Relaxed structures from a DFT study of an O vacancy in a stack of amorphous HfO2 and amorphous SiO2 between TiN(001) electrodes with 1.7 more O per nm²

They can include metastable forms and reference structures, such as a clean host or a free molecule. Learned potentials proposed many of the starting structures, and made any amorphous part.

A periodic cell (Hf35N65O121Si24Ti65), relaxed in r2SCAN:
310
Lattice="10.79 0 0 0 10.79 0 -0.2897 2.055 31.5144" pbc="T T T"
N 10.553 1.105 -0.002
N 1.409 3.562 -0.002
N 5.523 4.386 0.03
N 0.552 7.695 0.013
N 8.846 9.38 0.043
N 2.227 10.192 0.034
N 6.372 0.262 0.056
N 3.92 1.914 0.061
N 8.041 2.716 0.112
N 9.685 5.246 0.086
Ti 0.988 5.662 0.147
N 7.171 6.855 0.079
Ti 2.629 8.111 0.148
N 4.673 8.52 0.065
Ti 4.3 10.601 0.088
Ti 5.948 2.304 0.173
Ti 3.472 3.983 0.154
Ti 5.103 6.462 0.154
N 8.463 0.657 2.106
Ti 10.533 1.066 2.081
N 1.797 1.484 2.09
Ti 3.845 1.877 2.141
N 5.964 2.308 2.136
Ti 8.098 2.719 2.131
N 10.115 3.143 2.096
Ti 1.357 3.506 2.139
N 3.461 3.97 2.13
N 7.618 4.795 2.118
Ti 9.652 5.218 2.136
N 0.962 5.634 2.117
Ti 3.04 6.046 2.137
N 5.128 6.465 2.131
Ti 7.23 6.889 2.128
N 9.27 7.3 2.102
Ti 0.506 7.74 2.145
N 2.618 8.132 2.122
N 6.796 8.954 2.108
Ti 8.867 9.378 2.117
N 0.137 9.794 2.082
Ti 2.188 10.239 2.119
N 4.296 10.615 2.124
Ti 6.401 0.23 2.152
Ti 5.582 4.394 2.172
Ti 4.726 8.555 2.159
N 10.523 1.07 4.248
Ti 5.961 2.301 4.234
N 1.38 3.554 4.243
Ti 3.45 3.97 4.231
N 9.685 5.218 4.246
Ti 0.975 5.64 4.221
Ti 5.121 6.46 4.225
N 0.554 7.717 4.239
Ti 2.628 8.125 4.238
N 4.716 8.537 4.243
N 8.866 9.367 4.231
Ti 4.293 10.623 4.238
N 6.382 11.023 4.245
Ti 8.454 0.653 4.294
Ti 1.802 1.481 4.301
N 3.872 1.897 4.26
N 8.036 2.723 4.26
Ti 10.101 3.135 4.293
N 5.545 4.385 4.253
Ti 7.627 4.796 4.282
N 3.046 6.05 4.258
N 7.207 6.87 4.257
Ti 9.273 7.29 4.275
Ti 6.799 8.956 4.262
Ti 0.141 9.792 4.269
N 2.213 10.207 4.261
N 3.451 3.978 6.337
Ti 5.547 4.383 6.332
Ti 9.684 5.22 6.342
N 5.134 6.455 6.343
Ti 0.565 7.713 6.34
N 2.638 8.125 6.349
Ti 4.706 8.519 6.316
Ti 8.899 9.358 6.341
Ti 6.385 11.035 6.332
N 8.449 0.646 6.395
Ti 10.518 1.058 6.394
N 1.791 1.488 6.39
Ti 3.866 1.916 6.413
N 5.954 2.307 6.355
Ti 8.024 2.73 6.398
N 10.092 3.138 6.407
Ti 1.354 3.568 6.356
N 7.619 4.784 6.39
N 0.969 5.641 6.367
Ti 3.07 6.047 6.399
Ti 7.198 6.84 6.408
N 9.28 7.285 6.405
N 6.8 8.942 6.365
N 0.15 9.783 6.392
Ti 2.204 10.197 6.401
N 4.295 10.612 6.36
Ti 6.789 8.978 8.334
Ti 1.753 1.522 8.446
Ti 5.953 2.308 8.444
Ti 3.433 4.001 8.39
N 5.525 4.381 8.386
N 9.691 5.212 8.444
Ti 5.186 6.46 8.422
N 0.567 7.716 8.446
Ti 2.677 8.148 8.428
N 4.756 8.547 8.402
Ti 4.355 10.552 8.354
Ti 8.406 0.578 8.484
N 3.863 1.891 8.524
Ti 10.097 3.184 8.466
N 1.347 3.594 8.463
Ti 7.618 4.75 8.499
Ti 0.91 5.673 8.462
N 3.071 6.06 8.537
Ti 9.311 7.287 8.516
N 8.858 9.34 8.459
Ti 0.13 9.715 8.483
N 6.362 10.988 8.458
N 10.519 1.054 8.589
N 8.018 2.69 8.616
N 7.223 6.88 8.626
N 2.272 10.204 8.682
O 2.898 8.059 10.44
O 5.878 2.377 10.469
O 3.137 4.006 10.539
O 7.598 4.66 10.538
O 5.218 6.394 10.543
O 0.252 9.844 10.501
O 8.461 11.358 10.517
O 1.676 1.87 10.595
O 1.019 5.787 10.571
O 9.216 7.158 10.624
Hf 3.861 2.059 10.67
O 10.085 3.015 10.655
Hf 3.279 6.103 10.709
Hf 7.219 6.644 10.868
Hf 7.798 2.636 11.039
Hf 10.57 0.96 11.054
Hf 2.165 9.745 11.162
Hf 1.028 3.916 11.371
O 3.929 10.856 11.373
O 6.889 8.564 11.778
Hf 10.507 7.032 12.135
Hf 7.99 10.153 12.368
O 1.446 8.138 12.471
O 1.248 11.106 12.52
O 6.781 1.078 12.588
O 9.37 1.265 12.636
O 4.048 2.378 12.637
O 10.515 4.982 12.628
O 2.658 5.526 12.611
O 7.874 3.444 12.937
O 7.396 6.418 12.945
O 9.559 8.828 12.892
Hf 4.864 11.423 13.342
O 1.44 3.131 13.437
O 5.098 4.697 13.405
O 4.323 7.737 13.455
Hf 6.231 7.981 13.828
Hf 2.501 7.179 13.892
Hf 3.396 3.976 14.013
Hf 6.912 4.8 14.037
Hf 8.101 1.807 14.233
Hf 1.791 1.082 14.293
O 10.511 6.872 14.261
O 3.291 10.357 14.297
O 8.453 10.557 14.435
Hf -0.089 4.575 14.627
O 3.643 2.023 14.869
Hf 10.054 8.908 14.878
O 9.819 2.739 14.994
O 1.906 5.455 14.96
O 0.329 10.721 15.047
O 6.005 11.639 15.006
O 6.785 3.185 15.432
O 6.337 6.314 15.427
O 8.022 8.249 15.359
O 1.582 8.394 15.361
O 8.648 5.056 15.457
O 5.43 9.012 15.715
O 4.166 4.204 15.939
Hf 7.125 10.198 16.087
O 1.345 2.056 16.224
O 3.456 7.089 16.223
Hf 3.533 9.342 16.174
O 8.242 1.371 16.384
Hf 4.972 2.164 16.373
Hf 10.299 1.102 16.557
Hf 8.29 6.651 16.612
O 0.215 5.029 16.659
Hf 1.35 6.739 16.722
Hf 4.969 5.796 16.834
O 10.173 7.601 16.796
O 9.348 9.99 16.827
O 3.413 11.195 16.894
Hf 8.036 3.302 17.182
O 6.061 11.541 17.491
O 6.122 4.095 17.675
O 9.907 2.732 17.811
O 6.716 6.758 17.891
Hf 2.182 1.632 18.047
O 1.445 8.499 18.073
O 7.01 9.356 18.095
O 0.606 11.069 18.118
O 4.063 2.618 18.225
O 8.755 5.065 18.209
O 4.074 9.088 18.393
Hf 10.243 9.094 18.391
Hf 0.061 4.334 18.569
O 1.507 5.917 18.63
O 4.328 6.373 18.647
O 7.457 2.317 18.967
O 1.544 3.207 19.103
Hf 5.676 8.04 19.057
Hf 7.037 11.064 19.205
O 9.127 7.637 19.262
Hf 5.648 3.221 19.395
Hf 2.435 9.266 19.625
O 9.014 10.49 19.83
O 2.779 11.357 19.877
Hf 2.866 5.867 20.085
Hf 8.365 6.025 20.071
O 5.398 12.069 20.137
O 0.443 9.386 20.34
O 10.099 4.847 20.528
O 6.316 9.499 20.547
O 6.946 4.419 20.573
O 4.497 4.649 20.617
O 3.058 7.732 20.635
O 6.168 6.807 20.652
Si 3.983 11.743 20.89
Si 10.003 10.161 21.105
Si 5.823 5.361 21.309
O 1.651 5.297 21.55
O 4.2 10.334 21.663
O 3.807 2.217 21.889
Si 0.24 4.643 21.925
O -0.198 11.448 21.856
O 8.303 6.289 22.009
Si 5.749 9.89 22.019
O 9.282 9.209 22.206
O 0.416 3.081 22.281
O 6.593 11.189 22.515
O 5.68 5.228 22.892
Si 0.473 1.633 22.952
O 10.298 5.27 23.223
O 5.684 8.787 23.188
O 2.008 11.961 23.251
Si 3.399 1.951 23.476
O 6.601 2.855 23.523
Si 8.863 5.988 23.478
O 0.641 8.549 23.533
Si 9.813 8.753 23.685
Si 6.262 12.095 23.843
O 3.208 9.238 23.965
Si 6.394 4.372 24.09
O 4.651 11.912 24.098
O 9.092 7.412 24.203
O 7.831 5.07 24.344
O 3.202 3.233 24.431
Si 4.637 8.61 24.417
O 10.542 12.28 24.389
Si 1.768 8.938 24.639
O 4.348 7.05 24.74
O 9.557 9.902 24.783
O 7.109 11.514 25.047
O 5.406 4.298 25.374
O 1.27 10.268 25.394
Si -0.188 10.987 25.393
O 1.958 7.699 25.672
Si 3.851 3.957 25.755
O 5.146 9.239 25.822
O 2.969 5.28 26.027
Si 3.292 6.835 25.981
Si 7.186 11.596 26.671
O 10.275 11.398 26.887
O 7.902 2.218 26.968
O 3.742 3.163 27.144
O 7.89 10.219 27.149
O 5.653 11.756 27.188
O 3.991 7.418 27.331
Si 4.92 8.758 27.385
O 8.212 4.811 27.601
O 8.672 7.498 27.613
O 1.712 12.446 27.643
O 10.197 3.026 27.855
Si 8.594 3.273 27.994
Si 0.129 12.372 28.018
O 6.315 8.479 28.111
Si 7.907 8.886 28.103
O 4.167 9.921 28.249
Si 2.834 2.568 28.366
Si 8.53 6.127 28.532
Si 5.007 11.293 28.598
O 3.943 12.414 29.197
O 2.09 3.524 29.409
O 8.089 2.906 29.481
O 9.791 5.64 29.451
O 8.652 9.277 29.478
O -0.098 11.776 29.479
O 7.329 6.502 29.56
O 6.229 11.046 29.583
Ti 8.137 2.744 31.3
Ti 1.598 3.554 31.275
Ti 9.878 5.251 31.271
Ti 8.94 9.327 31.291
Ti -0.141 11.82 31.327
Ti 7.279 6.818 31.374
Ti 6.492 11.034 31.437
N 2.755 8.105 31.501

A periodic cell (Hf35N65O121Si24Ti65), relaxed in r2SCAN:
310
Lattice="10.79 0 0 0 10.79 0 -0.2897 2.055 31.5144" pbc="T T T"
N 10.57 1.14 -0.001
N 5.541 4.412 0.032
N 0.569 7.718 0.008
N 8.859 9.399 0.041
N 2.252 10.212 0.027
N 6.393 0.289 0.056
N 3.94 1.942 0.059
N 8.058 2.743 0.105
Ti 3.49 4.008 0.149
N 9.701 5.276 0.08
Ti 1.007 5.69 0.142
N 7.19 6.881 0.079
Ti 2.653 8.135 0.142
N 4.692 8.545 0.07
Ti 4.31 10.626 0.086
Ti 5.969 2.329 0.167
Ti 5.121 6.489 0.155
N 8.482 0.677 2.099
Ti 10.548 1.091 2.068
N 1.817 1.508 2.072
Ti 3.868 1.904 2.134
N 5.985 2.331 2.129
Ti 8.119 2.745 2.127
N 10.132 3.169 2.091
Ti 1.374 3.535 2.134
N 3.482 3.995 2.124
N 7.637 4.819 2.113
Ti 9.67 5.244 2.125
N 0.983 5.658 2.111
Ti 3.066 6.074 2.135
N 5.148 6.49 2.141
Ti 7.246 6.915 2.133
N 9.29 7.321 2.102
Ti 0.521 7.751 2.137
N 2.641 8.153 2.115
N 6.814 8.976 2.108
Ti 8.883 9.397 2.113
N 0.155 9.816 2.069
Ti 2.214 10.259 2.125
N 4.319 10.637 2.117
Ti 6.42 0.248 2.151
Ti 5.601 4.421 2.168
Ti 4.754 8.573 2.152
N 10.545 1.089 4.231
N 3.893 1.92 4.244
Ti 5.985 2.323 4.233
N 8.059 2.741 4.247
N 1.403 3.576 4.234
Ti 3.477 3.999 4.221
N 5.566 4.406 4.249
N 9.71 5.236 4.237
Ti 1.001 5.664 4.204
Ti 5.138 6.489 4.241
N 0.576 7.734 4.228
Ti 2.655 8.14 4.245
N 8.889 9.383 4.228
Ti 0.157 9.802 4.228
N 2.235 10.225 4.228
Ti 4.322 10.636 4.219
N 6.402 11.04 4.244
Ti 8.476 0.672 4.288
Ti 1.821 1.504 4.268
Ti 10.122 3.156 4.286
Ti 7.645 4.814 4.282
N 3.069 6.072 4.264
N 7.229 6.892 4.262
Ti 9.299 7.306 4.283
N 4.74 8.558 4.269
Ti 6.822 8.971 4.271
N 5.977 2.321 6.338
Ti 1.385 3.586 6.337
N 3.478 4 6.338
Ti 5.558 4.421 6.329
Ti 9.723 5.227 6.341
Ti 0.593 7.728 6.326
N 2.667 8.149 6.346
Ti 8.9 9.364 6.342
Ti 2.23 10.222 6.321
N 4.321 10.633 6.347
Ti 6.409 11.017 6.334
N 8.475 0.652 6.371
Ti 10.551 1.066 6.38
N 1.816 1.507 6.356
Ti 3.888 1.93 6.388
Ti 8.054 2.731 6.375
N 10.122 3.147 6.395
N 7.641 4.8 6.366
N 0.999 5.656 6.363
Ti 3.093 6.067 6.419
N 5.157 6.481 6.357
Ti 7.225 6.87 6.412
N 9.311 7.294 6.399
Ti 4.753 8.553 6.397
N 6.828 8.954 6.392
N 0.173 9.793 6.378
Ti 8.443 0.6 8.435
Ti 1.78 1.502 8.407
Ti 5.973 2.317 8.41
Ti 10.134 3.193 8.445
N 1.378 3.601 8.436
Ti 3.465 4.017 8.404
N 5.542 4.404 8.4
Ti 7.63 4.727 8.423
N 9.729 5.199 8.436
Ti 5.18 6.461 8.428
N 0.603 7.715 8.44
Ti 2.616 8.201 8.418
Ti 6.886 8.989 8.442
N 2.26 10.237 8.396
Ti 4.324 10.625 8.361
N 6.386 11.011 8.431
N 3.876 1.918 8.482
Ti 0.968 5.667 8.474
Ti 9.393 7.283 8.504
N 8.923 9.346 8.453
Ti 0.19 9.723 8.502
N 10.55 1.045 8.588
N 8.052 2.688 8.588
N 3.091 6.088 8.573
N 7.262 6.845 8.582
N 4.793 8.61 8.625
O 5.889 2.311 10.428
O 2.764 8.177 10.426
O 7.572 4.609 10.469
O 0.468 9.797 10.537
O 8.432 11.377 10.456
O 1.71 1.882 10.57
Hf 3.848 2.002 10.627
O 3.214 4.004 10.565
O 1.1 5.675 10.604
O 9.31 7.096 10.595
O 10.116 2.976 10.72
O 5.205 6.669 10.659
O 6.976 8.785 10.738
Hf 3.172 6.136 10.774
Hf 7.349 6.558 10.785
Hf 10.601 0.873 10.96
Hf 7.785 2.623 10.957
Hf 4.915 8.822 10.974
O 3.942 10.67 11.017
Hf 1.074 3.837 11.414
Hf 2.011 9.481 11.955
Hf 7.869 10.104 12.154
Hf 10.096 6.884 12.45
O 1.065 11.237 12.526
O 4.221 2.224 12.565
O 3.809 8.152 12.559
O 9.349 11.598 12.599
O 6.797 1.035 12.704
O 2.926 5.462 12.706
O 7.979 6.23 12.716
O 8.144 3.292 12.86
O -0.097 4.903 12.876
O 1.121 7.924 12.902
O 9.282 8.763 12.895
O 5.473 4.538 13.113
Hf 4.884 11.224 13.33
O 1.7 3.124 13.403
O 3.015 10.364 13.69
Hf 3.772 3.852 13.828
Hf 7.202 4.752 13.895
Hf 2.921 7.083 14.021
Hf 8.305 1.661 14.132
Hf 1.719 1.106 14.315
O 8.134 10.326 14.482
O 10.344 2.192 14.65
O 9.915 6.861 14.577
Hf 0.229 4.178 14.736
O 3.634 1.882 14.799
Hf 9.723 8.988 14.943
O 4.526 6.584 14.988
O 1.884 5.543 15.085
O 6.723 2.876 15.2
O 0.414 10.485 15.164
O 5.61 11.015 15.171
O 8.97 4.347 15.323
O 7.002 5.724 15.714
O 2.391 8.142 15.74
O 4.342 4.056 15.77
O 8.051 8.172 15.896
O 8.373 1.412 16.203
Hf 4.947 2.026 16.333
O 1.41 2.166 16.29
Hf 8.889 6.354 16.29
Hf 7.017 9.984 16.3
Hf 5.152 5.744 16.646
Hf 10.365 11.857 16.567
O 0.093 5.118 16.665
O 10.558 7.801 16.804
Hf 1.531 6.621 16.875
O 5.34 8.679 16.852
O 9.339 10.07 16.929
Hf 7.949 3.274 16.978
Hf 3.444 9.297 17.047
O 3.36 11.218 16.958
O 6.076 3.931 17.534
O 6.218 11.601 17.539
O 9.868 2.741 17.695
O 3.408 6.236 17.811
O 8.683 5.069 18.037
Hf 2.167 1.747 18.155
O 4.052 2.582 18.176
O 0.616 11.154 18.184
O 6.51 6.541 18.284
O 1.735 8.728 18.291
O 7.26 9.51 18.324
Hf 10.358 9.114 18.395
Hf -0.142 4.339 18.583
O 0.918 6.124 18.801
O 7.504 2.431 19.037
O 1.609 3.504 19.044
Hf 5.857 8.27 19.003
O 4.09 9.234 19.013
O 9.13 7.678 19.169
Hf 5.64 3.263 19.333
Hf 7.144 11.236 19.36
Hf 8.151 6.105 19.824
Hf 2.513 5.674 19.921
O 9.058 10.663 19.916
O 2.689 11.49 19.998
O 5.368 1.363 20.173
Hf 2.416 9.224 20.157
O 4.322 4.724 20.304
O 0.373 9.354 20.447
O 6.725 4.615 20.507
O 9.8 4.741 20.464
O 6.422 9.613 20.646
O 5.68 7.037 20.693
O 2.805 7.439 20.72
Si 3.96 11.821 20.933
Si 5.513 5.52 21.17
Si 9.963 10.207 21.176
O 1.407 5.145 21.453
O 4.143 10.336 21.637
O 8.108 6.515 21.774
Si -0.049 4.619 21.854
O 3.805 2.264 21.974
O -0.146 11.417 21.954
Si 5.717 9.925 22.056
O 0.111 3.095 22.349
O 9.167 9.316 22.261
O 6.455 11.276 22.569
O 5.324 5.204 22.738
Si 0.369 1.686 23.039
O 10.028 5.383 23.074
O 5.615 8.844 23.239
Si 8.607 6.148 23.251
O 1.924 12.095 23.313
Si 3.327 2.041 23.543
O 6.433 2.931 23.511
O 0.522 8.551 23.567
Si 9.693 8.801 23.715
Si 6.152 4.477 23.948
O 3.102 9.229 23.923
Si 6.14 12.18 23.893
O 7.554 5.246 24.099
O 8.882 7.484 24.118
O 4.541 11.977 24.208
Si 4.541 8.651 24.436
O 3.098 3.331 24.473
O 10.439 12.302 24.47
Si 1.673 8.953 24.645
O 4.268 7.096 24.793
O 9.488 9.906 24.867
O 7.047 11.605 25.057
O 5.286 4.43 25.322
O 1.217 10.306 25.38
Si 10.539 10.997 25.448
O 1.88 7.753 25.713
Si 3.769 4.046 25.782
O 5.015 9.312 25.841
Si 3.214 6.894 26.037
O 2.873 5.346 26.114
Si 7.152 11.649 26.678
O 7.9 2.249 26.984
O 10.268 11.387 26.958
O 7.846 10.259 27.138
O 3.733 3.224 27.161
O 5.626 11.81 27.21
O 3.916 7.485 27.381
Si 4.86 8.815 27.407
O 8.219 4.843 27.596
O 8.646 7.538 27.596
O 1.719 12.477 27.658
O 10.205 3.052 27.851
Si 8.604 3.307 27.992
Si 0.136 12.401 28.042
O 6.278 8.512 28.084
Si 7.871 8.921 28.083
O 4.145 9.977 28.301
Si 2.833 2.613 28.379
Si 8.527 6.166 28.519
Si 5 11.343 28.625
O 3.948 12.475 29.222
O 2.079 3.565 29.419
O 9.794 5.685 29.438
O 8.108 2.944 29.484
O 8.629 9.308 29.458
O -0.081 11.821 29.508
O 7.331 6.538 29.555
O 6.236 11.084 29.588
Ti 8.155 2.772 31.298
Ti 1.604 3.586 31.282
Ti 9.893 5.283 31.253
Ti 8.946 9.355 31.262
Ti 7.292 6.845 31.371
Ti 6.513 11.062 31.44
Ti -0.115 11.837 31.351
N 1.136 5.646 31.502
N 2.776 8.132 31.497

A periodic cell (Hf35N65O121Si24Ti65, net moment 1 μB), relaxed in r2SCAN:
310
Lattice="10.79 0 0 0 10.79 0 -0.2897 2.055 31.5144" pbc="T T T"
N 5.521 4.378 0.026
N 0.551 7.686 0.014
N 2.227 10.185 0.038
N 6.371 0.253 0.052
N 3.92 1.905 0.061
N 8.04 2.7 0.108
Ti 3.472 3.976 0.149
N 9.684 5.245 0.085
Ti 0.987 5.657 0.144
N 7.173 6.844 0.075
Ti 2.63 8.101 0.148
N 4.673 8.511 0.064
N 8.845 9.373 0.054
Ti 4.295 10.59 0.089
Ti 5.948 2.289 0.172
Ti 5.102 6.454 0.151
N 8.458 0.645 2.114
Ti 10.53 1.052 2.093
N 1.796 1.474 2.085
Ti 3.844 1.864 2.14
N 5.963 2.296 2.132
Ti 8.093 2.709 2.123
N 10.111 3.136 2.088
Ti 1.356 3.5 2.136
N 3.46 3.961 2.123
N 7.615 4.785 2.11
Ti 9.65 5.208 2.126
N 0.96 5.627 2.112
Ti 3.038 6.038 2.131
N 5.126 6.457 2.125
Ti 7.231 6.887 2.133
N 9.266 7.294 2.107
Ti 0.497 7.736 2.147
N 2.616 8.124 2.121
N 6.794 8.946 2.108
Ti 8.859 9.371 2.105
N 0.134 9.786 2.084
Ti 2.192 10.231 2.115
N 4.295 10.605 2.128
Ti 6.401 0.219 2.154
Ti 5.579 4.381 2.168
Ti 4.725 8.55 2.16
N 10.519 1.063 4.238
Ti 5.962 2.286 4.226
N 8.032 2.712 4.25
N 1.378 3.545 4.233
Ti 3.449 3.962 4.221
N 5.54 4.373 4.242
N 9.682 5.209 4.233
Ti 0.975 5.634 4.212
Ti 5.112 6.453 4.217
N 0.551 7.708 4.237
Ti 2.625 8.119 4.237
N 4.712 8.528 4.244
Ti 4.285 10.607 4.24
Ti 8.451 0.645 4.309
Ti 1.8 1.47 4.292
N 3.868 1.888 4.259
Ti 10.093 3.129 4.277
Ti 7.621 4.782 4.273
N 3.042 6.039 4.254
N 7.2 6.862 4.253
Ti 9.269 7.284 4.293
Ti 6.795 8.95 4.265
N 8.859 9.36 4.253
Ti 0.137 9.782 4.267
N 2.21 10.198 4.263
N 6.375 11.011 4.255
N 5.948 2.29 6.344
Ti 1.365 3.553 6.338
N 3.447 3.966 6.329
Ti 5.526 4.371 6.312
Ti 9.686 5.214 6.33
N 5.122 6.447 6.324
Ti 0.557 7.708 6.33
N 2.636 8.117 6.343
Ti 4.722 8.522 6.324
N 8.445 0.638 6.384
Ti 10.525 1.054 6.363
N 1.792 1.478 6.382
Ti 3.869 1.901 6.409
Ti 8.011 2.708 6.392
N 10.089 3.131 6.392
N 7.61 4.779 6.368
N 0.965 5.631 6.354
Ti 3.056 6.033 6.397
Ti 7.184 6.849 6.391
N 9.273 7.276 6.383
N 6.79 8.934 6.399
Ti 8.871 9.351 6.409
N 0.14 9.775 6.378
Ti 2.199 10.19 6.425
N 4.289 10.599 6.373
Ti 6.372 10.997 6.354
Ti 8.429 0.67 8.427
Ti 1.726 1.532 8.437
Ti 5.936 2.288 8.427
Ti 3.43 3.986 8.38
N 5.51 4.369 8.364
Ti 7.603 4.701 8.441
N 9.691 5.199 8.441
Ti 0.926 5.655 8.441
Ti 5.133 6.433 8.392
Ti 9.337 7.204 8.422
N 0.56 7.705 8.439
Ti 2.666 8.118 8.418
N 4.726 8.524 8.411
Ti 0.194 9.742 8.437
Ti 4.328 10.549 8.396
N 10.524 1.065 8.504
N 3.847 1.886 8.528
Ti 10.105 3.186 8.454
N 1.352 3.583 8.454
N 3.048 6.038 8.541
N 7.211 6.823 8.539
Ti 6.693 8.968 8.472
N 6.352 11 8.475
N 8.018 2.688 8.616
N 8.864 9.345 8.598
N 2.238 10.197 8.739
O 5.844 2.438 10.448
O 7.599 4.685 10.493
O 5.154 6.361 10.524
O 2.877 8.048 10.452
O 0.124 9.875 10.535
O 1.698 1.834 10.6
O 3.117 3.988 10.595
O 1.003 5.784 10.608
O 9.22 7.275 10.604
O 6.92 8.739 10.603
O 8.636 11.453 10.563
Hf 3.867 2.052 10.671
O 10.128 3.028 10.665
Hf 3.217 6.09 10.714
Hf 7.103 6.623 10.721
Hf 8.758 9.395 10.766
Hf 7.759 2.664 11.018
Hf 2.188 9.788 11.039
O 3.986 10.794 11.184
Hf 10.644 1.054 11.261
Hf 1.046 3.894 11.422
Hf 10.557 6.988 12.125
O 6.825 1.264 12.525
O 1.443 8.068 12.481
O 1.357 10.999 12.54
O 4.01 2.122 12.705
O 10.567 4.992 12.691
O 2.692 5.506 12.686
O 9.524 8.849 12.65
O 8.005 3.552 12.848
O 7.221 6.684 12.817
O 9.669 1.444 12.88
O 5.169 4.48 13.057
Hf 5.076 11.239 13.181
O 1.566 3.024 13.31
O 4.343 7.789 13.57
Hf 6.863 4.86 13.844
Hf 3.482 3.852 13.857
Hf 2.536 7.178 13.918
Hf 8.091 1.755 14.073
Hf 6.244 8.004 14.111
O 10.254 6.97 14.2
Hf 1.858 1.064 14.334
O 3.403 10.432 14.29
O 8.283 10.449 14.498
Hf 10.518 4.903 14.714
Hf 9.799 9.07 14.66
O 5.953 11.639 14.957
O 3.528 2.13 15.068
O 9.67 3.08 15.149
O 1.67 5.608 15.082
O 6.026 6.304 15.141
O 0.196 10.773 15.065
O 6.76 3.262 15.176
O 1.752 8.47 15.325
O 8.463 5.274 15.537
O 8.012 8.203 15.492
O 4.235 4.322 15.72
O 5.528 9.12 15.721
Hf 3.556 9.344 16.096
O 8.194 1.528 16.227
O 1.279 2.081 16.226
Hf 5.104 2.322 16.265
O 3.49 7.11 16.312
Hf 7.145 10.361 16.27
Hf 10.243 1.203 16.588
O 10.317 8.09 16.678
Hf 8.195 3.546 16.799
O 10.62 5.54 16.811
Hf 5.008 5.798 16.795
Hf 1.369 6.958 16.786
Hf 8.655 6.817 16.937
O 3.177 11.02 16.951
O 9.096 10.292 17.175
O 6.198 3.984 17.497
O 6.085 11.647 17.527
O 6.711 6.827 17.672
O 9.902 2.873 17.762
Hf 2.228 1.683 18
O 4.102 2.632 18.105
O 0.537 11.16 18.149
O 1.506 8.572 18.172
O 6.937 9.379 18.156
O 8.639 5.031 18.304
Hf 10.322 9.326 18.436
O 4.126 9.062 18.474
Hf 0.05 4.415 18.613
O 1.593 5.895 18.58
O 4.414 6.3 18.664
O 9.154 7.525 18.989
Hf 5.71 7.989 19.038
O 7.55 2.199 19.114
O 1.526 3.258 19.07
Hf 5.825 3.138 19.29
Hf 7.069 11.045 19.308
Hf 2.55 9.255 19.717
O 2.756 11.402 19.87
O 9.014 10.386 19.969
Hf 2.934 5.786 20.059
Hf 8.39 5.997 20.129
O 5.368 12.068 20.141
O 0.484 9.377 20.41
O 7.029 4.358 20.572
O 4.566 4.552 20.577
O 10.141 4.844 20.561
O 6.283 6.711 20.599
O 6.309 9.429 20.596
O 3.117 7.64 20.656
Si 3.957 11.764 20.891
Si 10.031 10.085 21.217
Si 5.863 5.274 21.273
O 1.71 5.217 21.544
O 4.15 10.305 21.619
O 3.781 2.192 21.938
Si 0.298 4.6 21.955
Si 5.696 9.851 22.026
O 10.558 11.391 21.97
O 8.384 6.293 22.055
O 0.419 3.032 22.308
O 9.318 9.099 22.287
O 6.537 11.158 22.514
O 5.724 5.205 22.864
Si 0.464 1.601 23.021
O 5.646 8.761 23.204
O 10.357 5.234 23.254
O 1.995 11.922 23.315
Si 3.384 1.919 23.516
O 6.582 2.818 23.519
Si 8.914 5.937 23.525
O 0.662 8.493 23.622
Si 9.836 8.682 23.778
Si 6.239 12.062 23.85
O 3.207 9.227 24.022
Si 6.403 4.339 24.077
O 4.636 11.879 24.137
O 7.859 5 24.339
O 9.13 7.336 24.303
O 3.191 3.209 24.462
Si 4.632 8.583 24.455
O 10.536 12.266 24.463
Si 1.78 8.918 24.718
O 4.342 7.023 24.774
O 9.567 9.86 24.84
O 7.104 11.484 25.044
O 5.407 4.287 25.358
Si -0.191 10.96 25.449
O 1.271 10.252 25.457
Si 3.86 3.938 25.768
O 1.982 7.694 25.764
O 5.164 9.202 25.855
Si 3.31 6.808 26.033
O 2.975 5.256 26.061
Si 7.181 11.579 26.669
O 10.265 11.364 26.942
O 7.897 2.203 26.959
O 7.886 10.203 27.149
O 3.767 3.143 27.159
O 5.649 11.736 27.191
O 4.03 7.375 27.378
Si 4.938 8.731 27.42
O 8.213 4.799 27.599
O 8.68 7.487 27.621
O 1.712 12.444 27.642
O 10.194 3.015 27.853
Si 8.59 3.258 27.986
Si 0.132 12.368 28.038
O 6.331 8.469 28.15
Si 7.92 8.876 28.111
O 4.174 9.897 28.268
Si 2.841 2.554 28.37
Si 8.535 6.112 28.536
Si 5.009 11.276 28.606
O 3.939 12.393 29.204
O 2.094 3.512 29.41
O 8.084 2.889 29.473
O 9.793 5.624 29.455
O 8.673 9.278 29.477
O -0.083 11.783 29.503
O 7.332 6.484 29.562
O 6.235 11.039 29.586
Ti 8.137 2.738 31.291
Ti 1.595 3.548 31.273
Ti 9.877 5.23 31.278
Ti 8.942 9.318 31.288
Ti -0.134 11.82 31.348
Ti 7.274 6.814 31.372
Ti 6.484 11.027 31.444
N 10.259 3.154 31.507
N 1.121 5.607 31.511
N 2.753 8.096 31.497
